Relaxed structures: Fm-3m Cu(110) on F-43m ScNiBi(110)

3 cells of Cu(110) on 1 of ScNiBi(110), with [1-1-2] along [1-10]; the film is strained by +0.2% and +0.2% in the plane and +0.1% along its normal. The learned potential PET-MAD placed the film on the substrate, for up to three pairs of terminations. DFT then relaxed up to 6 Å on each side of the interface, with the rest of the substrate held and the rest of the film rigid, and the same atoms of each slab alone.

The interface (Bi11Cu30Ni11Sc11), relaxed in r2SCAN+rVV10:
63
Lattice="4.3807 0 0 0 6.1952 0 0 0 50.4" pbc="T T F"
Bi 0.001 3.163 7.605
Sc 4.378 0.108 7.912
Ni 2.191 1.647 7.982
Sc 2.192 3.093 9.929
Ni 0 4.637 9.972
Bi 2.188 6.178 10.009
Sc 0 0.001 12.175
Ni 2.192 1.552 12.18
Bi 0 3.099 12.162
Bi 2.19 0 14.346
Sc 2.19 3.098 14.346
Ni 0 4.646 14.346
Sc 0 0 16.536
Ni 2.19 1.549 16.536
Bi 0 3.098 16.536
Bi 2.19 0 18.727
Sc 2.19 3.098 18.727
Ni 0 4.646 18.727
Sc 0 0 20.917
Ni 2.19 1.549 20.917
Bi 0 3.098 20.917
Bi 2.19 0 23.107
Sc 2.19 3.098 23.107
Ni 0 4.646 23.107
Sc 4.375 0.012 25.312
Ni 2.188 1.547 25.295
Bi 4.379 3.102 25.277
Sc 2.193 3.099 27.44
Ni 4.367 4.678 27.435
Bi 2.177 6.189 27.526
Bi 0.024 3.046 29.497
Ni 2.182 1.481 29.714
Sc 4.361 6.175 29.843
Cu 2.074 6.186 31.682
Cu 3.461 2.046 31.758
Cu 0.622 4.158 31.77
Cu 1.309 2.05 32.906
Cu 2.798 4.135 32.939
Cu 4.258 6.191 32.905
Cu 3.519 2.059 34.196
Cu 0.61 4.12 34.196
Cu 2.06 6.182 34.189
Cu 1.332 2.053 35.432
Cu 2.796 4.123 35.446
Cu 4.248 6.184 35.434
Cu 3.52 2.056 36.688
Cu 0.6 4.12 36.687
Cu 2.057 6.187 36.682
Cu 1.327 2.056 37.945
Cu 2.787 4.121 37.945
Cu 4.247 6.186 37.945
Cu 3.518 2.057 39.18
Cu 0.597 4.122 39.18
Cu 2.057 6.187 39.18
Cu 1.329 2.059 40.414
Cu 2.789 4.125 40.414
Cu 4.249 6.19 40.414
Cu 3.518 2.057 41.71
Cu 0.597 4.122 41.71
Cu 2.057 6.187 41.71
Cu 1.326 2.057 42.842
Cu 2.786 4.122 42.842
Cu 4.247 6.187 42.842

The strained slab of Fm-3m Cu(110) alone (Cu30), relaxed in r2SCAN+rVV10:
30
Lattice="4.3807 0 0 0 6.1952 0 0 0 25.6" pbc="T T F"
Cu 2.038 0.001 7.245
Cu 3.496 2.067 7.245
Cu 0.576 4.132 7.246
Cu 4.227 0.002 8.373
Cu 1.306 2.066 8.373
Cu 2.767 4.132 8.374
Cu 2.036 0.001 9.683
Cu 3.496 2.066 9.683
Cu 0.576 4.131 9.683
Cu 1.305 2.064 10.918
Cu 2.765 4.129 10.918
Cu 4.226 6.194 10.917
Cu 3.495 2.063 12.169
Cu 0.574 4.128 12.17
Cu 2.034 6.194 12.169
Cu 1.304 2.063 13.422
Cu 2.764 4.128 13.422
Cu 4.224 6.193 13.422
Cu 3.495 2.063 14.658
Cu 0.574 4.128 14.658
Cu 2.034 6.193 14.658
Cu 4.226 0.001 15.892
Cu 1.306 2.066 15.892
Cu 2.766 4.131 15.892
Cu 3.495 2.064 17.188
Cu 0.574 4.129 17.188
Cu 2.034 6.194 17.188
Cu 1.303 2.063 18.32
Cu 2.763 4.128 18.32
Cu 4.224 6.193 18.32
